Relaxed structures: I41/amd Mo2N(001) on P4/mmm CoPt(001)

2 cells of Mo2N(001) on 5 of CoPt(001), with [1-10] along [120]; the film is strained by −0.7% and −0.7% in the plane and +1.9% along its normal. The learned potential PET-MAD placed the film on the substrate, for up to three pairs of terminations. DFT then relaxed up to 6 Å on each side of the interface, with the rest of the substrate held and the rest of the film rigid, and the same atoms of each slab alone.

The interface (20 Co, 24 Mo, 12 N and 20 Pt atoms), relaxed in r2SCAN+rVV10:
76
Lattice="2.6719 5.3438 0 -5.3438 2.6719 0 0 0 38.4" pbc="T T F"
Pt -1.336 1.336 6.561
Pt -4.008 4.008 6.561
Pt -1.336 4.008 6.561
Pt 1.336 4.008 6.561
Pt -1.336 6.68 6.561
Co 0 0 8.416
Co -2.672 2.672 8.416
Co 0 2.672 8.416
Co -2.672 5.344 8.416
Co 0 5.344 8.416
Pt -1.336 1.336 10.272
Pt -4.008 4.008 10.272
Pt -1.336 4.008 10.272
Pt 1.336 4.008 10.272
Pt -1.336 6.68 10.272
Co 0 0 12.128
Co -2.672 2.672 12.128
Co 0 2.672 12.128
Co -2.672 5.344 12.128
Co 0 5.344 12.128
Pt -1.336 1.336 13.983
Pt -4.008 4.008 13.983
Pt -1.336 4.008 13.983
Pt 1.336 4.008 13.983
Pt -1.336 6.68 13.983
Co 0 0.002 15.83
Co -2.682 2.657 15.836
Co 0.027 2.668 15.844
Co -2.696 5.346 15.845
Co 0.007 5.36 15.836
Pt -1.336 4.005 17.649
Pt -1.313 1.328 17.692
Pt -4.013 3.987 17.716
Pt 1.344 4.03 17.715
Pt -1.36 6.691 17.691
Co -2.514 2.603 19.52
Co 0.021 2.801 19.511
Co -2.685 5.212 19.511
Co -0.153 5.4 19.493
Co -0.004 0.02 19.706
N 1.33 2.709 21.298
N -2.675 1.372 21.487
Mo -3.423 3.471 21.618
Mo 0.727 4.616 21.622
Mo -0.748 2.019 21.705
Mo -1.935 6.067 21.693
Mo -0.009 0.034 23.41
Mo -1.343 4.042 23.394
Mo 1.332 2.713 23.545
Mo -2.682 1.375 23.657
N -3.345 3.383 23.707
N 0.656 4.709 23.714
N -0.009 0.037 25.515
N -1.344 4.045 25.512
Mo -0.682 2.04 25.631
Mo -2 6.052 25.631
Mo -3.344 3.372 25.803
Mo 0.649 4.734 25.805
Mo -2.682 1.382 27.506
Mo 1.326 2.718 27.506
Mo -0.013 0.034 27.61
Mo -1.349 4.042 27.61
N -0.673 2.034 27.756
N -2.009 6.042 27.756
N -2.676 1.359 29.602
N 1.332 2.695 29.602
Mo -3.338 3.381 29.731
Mo 0.67 4.717 29.731
Mo -0.677 2.042 29.868
Mo -2.013 6.05 29.868
Mo -2.725 1.418 31.607
Mo 1.283 2.754 31.607
Mo -1.318 3.986 31.575
Mo -2.654 7.994 31.575
N -3.358 3.436 31.912
N 0.65 4.772 31.912

The strained slab of I41/amd Mo2N(001) alone (24 Mo and 12 N atoms), relaxed in r2SCAN+rVV10:
36
Lattice="2.6719 5.3438 0 -5.3438 2.6719 0 0 0 24" pbc="T T F"
N -2.681 1.382 6.711
N 1.327 2.718 6.711
Mo -3.354 3.384 7.013
Mo 0.654 4.72 7.013
Mo -0.675 2.044 7.088
Mo -2.012 6.052 7.088
Mo -0.009 0.044 8.727
Mo -1.345 4.051 8.727
Mo -2.681 1.378 8.889
Mo 1.327 2.714 8.889
N -3.348 3.382 9.039
N 0.66 4.718 9.039
N -0.009 0.041 10.863
N -1.345 4.049 10.862
Mo -0.678 2.045 10.999
Mo -2.014 6.052 10.999
Mo -3.35 3.385 11.165
Mo 0.658 4.721 11.165
Mo -2.68 1.381 12.861
Mo 1.327 2.717 12.861
Mo -0.012 0.034 12.965
Mo -1.348 4.042 12.965
N -0.672 2.034 13.11
N -2.008 6.041 13.11
N -2.675 1.358 14.957
N 1.333 2.694 14.957
Mo -3.337 3.381 15.086
Mo 0.671 4.717 15.086
Mo -0.676 2.042 15.223
Mo -2.012 6.05 15.223
Mo -1.317 3.986 16.93
Mo -2.653 7.993 16.93
Mo -2.724 1.417 16.962
Mo 1.284 2.753 16.962
N -3.357 3.435 17.267
N 0.651 4.771 17.267

The interface (20 Co, 24 Mo, 12 N and 20 Pt atoms), relaxed in r2SCAN+rVV10:
76
Lattice="2.6719 5.3438 0 -5.3438 2.6719 0 0 0 40.32" pbc="T T F"
Co 0 0 7.337
Co -2.672 2.672 7.337
Co 0 2.672 7.337
Co -2.672 5.344 7.337
Co 0 5.344 7.337
Pt -1.336 1.336 9.193
Pt -4.008 4.008 9.193
Pt -1.336 4.008 9.193
Pt 1.336 4.008 9.193
Pt -1.336 6.68 9.193
Co 0 0 11.049
Co -2.672 2.672 11.049
Co 0 2.672 11.049
Co -2.672 5.344 11.049
Co 0 5.344 11.049
Pt -1.336 1.336 12.904
Pt -4.008 4.008 12.904
Pt -1.336 4.008 12.904
Pt 1.336 4.008 12.904
Pt -1.336 6.68 12.904
Co 0 0 14.76
Co -2.672 2.672 14.76
Co 0 2.672 14.76
Co -2.672 5.344 14.76
Co 0 5.344 14.76
Pt -1.325 1.331 16.599
Pt -4.008 4.007 16.636
Pt -1.347 4.012 16.598
Pt 1.333 3.999 16.602
Pt -1.332 6.687 16.602
Co -2.627 2.631 18.463
Co -0.045 2.713 18.464
Co -0.001 5.341 18.459
Co 2.636 5.273 18.489
Co -2.634 5.411 18.488
Pt -4.008 4.006 20.14
Pt -1.352 1.338 20.277
Pt -1.32 4.003 20.28
Pt 1.325 3.989 20.358
Pt -1.323 6.693 20.361
Mo 0.006 5.319 22.615
N -0.637 0.649 22.668
Mo -1.325 2.657 22.658
N -2.032 4.658 22.658
Mo -2.666 6.663 22.665
Mo -4.003 3.982 22.762
Mo -3.319 2.006 24.439
Mo 0.66 3.294 24.44
Mo -0.667 0.625 24.723
Mo -1.993 4.665 24.716
N -1.328 2.646 24.77
N -2.663 6.653 24.774
N -3.329 1.976 26.565
N 0.672 3.312 26.566
Mo -3.998 3.98 26.675
Mo 0.012 5.318 26.694
Mo -1.33 2.646 26.857
Mo -2.666 6.656 26.852
Mo -0.662 0.644 28.561
Mo -1.998 4.652 28.561
Mo -3.337 1.968 28.665
Mo 0.671 3.304 28.665
N -3.997 3.968 28.81
N 0.011 5.304 28.81
N -0.656 0.621 30.656
N -1.992 4.629 30.656
Mo -1.318 2.643 30.785
Mo -2.654 6.651 30.785
Mo -4.001 3.976 30.923
Mo 0.007 5.312 30.923
Mo -3.306 1.912 32.63
Mo 0.702 3.248 32.63
Mo -0.705 0.68 32.661
Mo -2.041 4.688 32.661
N -1.338 2.698 32.967
N -2.674 6.706 32.967
